Relaxed point defects in MgSiO3 (Pbcn)

Each is one defect in a periodic cell, named by the atoms that it adds and removes. Nearby atoms may have rearranged, and its site needn't be the most stable one. Unless it was free, the lattice is the bulk crystal's, which may come from another functional.

One interstitial Ca atom (CaMg16O48Si16, charge +2), loosely relaxed in r2SCAN:
81
Lattice="0 -8.7259 -5.3179 0 8.7259 -5.3179 9.2639 0 -5.3179" pbc="T T T"
O 8.112 2.222 -13.888
O 8.178 -0.809 -13.758
Si 6.559 -0.839 -13.695
O 6.026 -0.207 -12.259
O 7.846 -4.604 -12.206
O 7.883 4.091 -12.205
Mg 4.598 -2.064 -12.009
O 3.314 -0.28 -11.801
O 5.7 -3.512 -11.113
Si 7.3 -3.479 -11.074
Si 6.536 0.792 -11.057
O 8.162 0.862 -11.145
O 5.71 2.155 -11.053
O 8.132 6.516 -11.052
O 8.17 -2.163 -11.044
Si 7.353 5.129 -11.002
Mg 8.138 -6.047 -10.673
O 3.473 -2.199 -10.255
O 1.109 -0.775 -10.295
Si 2.724 -0.798 -10.318
O 3.461 3.511 -10.232
O 7.788 -4.248 -9.65
O 6.031 0.151 -9.607
O 7.906 4.546 -9.539
Mg 9.194 0.722 -9.385
Mg 4.656 -3.521 -9.344
Mg 0.095 0.745 -9.343
Mg 4.599 2.057 -9.347
Mg 4.631 5.188 -9.322
O 3.216 0.282 -9.167
O 8.189 -0.847 -8.46
O 5.672 -5.226 -8.383
O 5.874 -2.269 -8.405
Si 6.579 -0.845 -8.422
O 8.04 2.126 -8.433
O 5.688 3.541 -8.438
Si 7.288 3.526 -8.393
Si 7.274 -5.149 -8.326
O 5.814 6.481 -8.348
O 1.248 -1.953 -7.772
Si 2.737 0.81 -7.653
O 3.29 -6.548 -7.637
O 3.64 -3.47 -7.593
Si 2.051 -3.306 -7.633
O 1.117 0.929 -7.592
O 3.567 2.162 -7.586
Si 1.924 5.166 -7.594
O 3.535 5.164 -7.576
O 5.995 -0.265 -6.952
Mg 4.569 -5.215 -6.655
Mg 4.75 -2.078 -6.661
Mg 0.011 -0.781 -6.704
Mg 9.259 -0.82 -6.699
Mg 0.015 2.359 -6.652
Mg 4.656 3.528 -6.677
O 3.261 -0.234 -6.499
O 1.391 4.148 -6.396
O 1.475 -4.138 -6.336
O 5.742 -3.594 -5.744
Si 6.533 0.656 -5.721
O 8.146 0.716 -5.712
O 5.981 2.187 -5.676
O 0.89 -6.299 -5.19
Si 1.865 -5.02 -4.984
O 3.522 -2.203 -4.997
O 1.131 -0.81 -4.975
Si 2.75 -0.813 -5.032
Si 1.971 3.603 -4.95
O 3.582 3.519 -4.927
O 1.102 2.263 -4.788
O 5.959 0.105 -4.28
Mg 0.007 6.484 -4.062
Mg 0.09 -2.266 -4.02
Mg 4.621 2.029 -4.01
O 3.333 0.199 -3.853
O 1.318 -4.159 -3.707
O 1.487 4.6 -3.69
O 1.134 0.581 -2.39
Si 2.736 0.656 -2.379
O 1.157 -2.174 -2.281
Ca 0.807 2.767 -2.299

One interstitial Ca atom (CaMg16O48Si16), loosely relaxed in r2SCAN:
81
Lattice="0 -8.7259 -5.3179 0 8.7259 -5.3179 9.2639 0 -5.3179" pbc="T T T"
Mg 9.217 0.837 -14.627
Si 6.606 -0.871 -13.692
O 8.209 -0.818 -13.699
O 7.932 2.253 -13.676
O 6.097 0.139 -12.454
O 7.83 -4.521 -12.174
O 7.905 4.289 -12.147
O 3.291 -0.339 -11.736
Si 6.624 0.898 -11.069
O 8.239 0.902 -11.066
O 5.826 2.28 -11.073
O 5.668 -3.539 -11.026
Si 7.275 -3.486 -11.025
O 7.957 -2.05 -11.048
Si 7.253 5.25 -10.965
O 7.873 6.714 -10.872
Si 2.661 -0.826 -10.29
O 3.412 -2.22 -10.182
O 1.049 -0.841 -10.236
O 3.501 3.425 -10.233
O 5.978 0.217 -9.7
O 7.852 -4.003 -9.527
O 7.826 4.648 -9.512
Mg 4.593 -3.562 -9.282
O 3.208 0.351 -9.29
Mg 4.641 2.028 -9.329
Mg 4.619 5.125 -9.287
Mg 9.237 6.418 -9.314
Mg 8.968 -2.242 -9.221
Mg 5.656 -6.952 -8.491
Si 6.454 -0.677 -8.387
O 8.065 -0.676 -8.39
O 8.234 2.262 -8.376
O 5.746 3.475 -8.375
O 5.757 -4.995 -8.295
Si 7.368 -4.954 -8.285
O 5.67 -2.062 -8.299
Si 7.364 3.597 -8.335
O 5.757 6.524 -8.211
O 3.75 -6.777 -7.784
Si 2.707 0.701 -7.759
Si 1.857 5.365 -7.806
Si 1.854 -3.635 -7.65
O 3.465 -3.631 -7.601
O 1.044 -2.272 -7.586
O 1.083 0.845 -7.638
O 3.542 2.073 -7.51
O 3.508 5.067 -7.536
O 5.964 0.142 -7.046
Mg 0.072 -6.446 -6.684
Mg 4.376 -2.041 -6.691
O 3.237 -0.397 -6.736
Mg 0.109 2.37 -6.709
Mg 4.559 -5.128 -6.639
Mg 0.105 -0.849 -6.598
Mg 9.12 -0.834 -6.608
Mg 4.635 3.575 -6.631
Mg 4.472 6.54 -6.627
O 1.38 -4.716 -6.49
O 1.377 4.136 -6.539
O 8.167 0.875 -5.759
O 5.652 -3.556 -5.733
Si 6.563 0.843 -5.718
O 5.736 2.193 -5.423
Ca 3.529 1.292 -5.202
Si 1.905 3.685 -5.069
O 1.098 -6.624 -4.968
Si 1.88 -5.238 -4.96
O 3.45 -2.41 -5.041
O 1.306 2.164 -4.988
O 3.506 3.647 -4.953
O 1.015 -0.967 -4.769
O 6.051 0.043 -4.334
Si 2.395 -1.649 -4.101
Mg 0.065 0.844 -4
O 1.287 -4.309 -3.778
O 1.3 4.58 -3.825
O 3.194 -0.235 -3.605
Si 2.795 0.664 -2.295
O 1.183 0.826 -2.24
O 0.559 -2.435 -2.09

One interstitial Ca atom (CaMg16O48Si16, charge +1, atomic moments summing to 0.6 μB), loosely relaxed in r2SCAN:
81
Lattice="0 -8.7259 -5.3179 0 8.7259 -5.3179 9.2639 0 -5.3179" pbc="T T T"
Mg 9.22 0.829 -14.63
Si 6.585 -0.878 -13.698
O 8.187 -0.833 -13.718
O 7.917 2.238 -13.661
O 6.079 0.104 -12.437
O 7.829 -4.518 -12.196
O 7.922 4.321 -12.196
O 3.291 -0.306 -11.717
O 7.949 -2.055 -11.054
Si 6.607 0.88 -11.059
O 8.221 0.881 -11.061
O 5.812 2.266 -11.092
O 5.661 -3.544 -11.044
Si 7.271 -3.493 -11.041
Si 7.27 5.252 -10.991
O 7.97 6.681 -10.932
Si 2.67 -0.815 -10.27
O 3.417 -2.213 -10.187
O 1.059 -0.828 -10.223
O 3.504 3.429 -10.226
O 5.986 0.219 -9.676
O 7.869 -4.024 -9.553
O 7.817 4.636 -9.537
Mg 4.594 -3.555 -9.287
Mg 8.987 -2.259 -9.254
Mg 4.632 2.014 -9.319
Mg 4.632 5.127 -9.3
Mg 9.242 6.42 -9.314
O 3.216 0.336 -9.235
Mg 5.681 -6.965 -8.438
Si 6.472 -0.697 -8.38
O 8.089 -0.721 -8.379
O 8.203 2.251 -8.379
O 5.724 3.491 -8.384
Si 7.348 3.596 -8.351
O 5.753 -5 -8.308
Si 7.362 -4.961 -8.308
O 5.682 -2.078 -8.313
O 5.727 6.521 -8.23
O 3.743 -6.784 -7.822
Si 2.698 0.703 -7.711
Si 1.819 5.159 -7.671
Si 1.855 -3.617 -7.631
O 3.466 -3.623 -7.602
O 1.055 -2.25 -7.586
O 1.071 0.83 -7.623
O 3.451 5.142 -7.558
O 3.513 2.096 -7.482
O 5.974 0.106 -7.032
Mg 0.046 -6.423 -6.675
Mg 4.403 -2.031 -6.707
O 3.237 -0.376 -6.66
Mg 0.06 2.304 -6.686
Mg 4.561 -5.118 -6.645
Mg 0.05 -0.846 -6.635
Mg 9.174 -0.807 -6.615
Mg 4.658 3.578 -6.626
Mg 4.483 6.578 -6.613
O 1.377 -4.687 -6.462
O 1.301 4.097 -6.474
O 8.174 0.87 -5.756
O 5.665 -3.523 -5.744
Si 6.572 0.843 -5.72
O 5.754 2.201 -5.447
Ca 3.58 1.33 -5.163
O 3.418 -2.452 -5.068
Si 1.888 -5.231 -4.957
O 1.304 2.129 -4.96
Si 1.887 3.643 -5
O 3.486 3.668 -4.976
O 1.083 -6.598 -4.945
O 0.98 -0.931 -4.829
Si 2.388 -1.546 -4.271
O 6.036 0.053 -4.332
Mg 0.031 0.842 -3.987
O 1.316 -4.273 -3.761
O 1.285 4.563 -3.792
O 3.176 -0.249 -3.602
Si 2.78 0.67 -2.288
O 0.84 -2.302 -2.186
O 1.17 0.833 -2.233
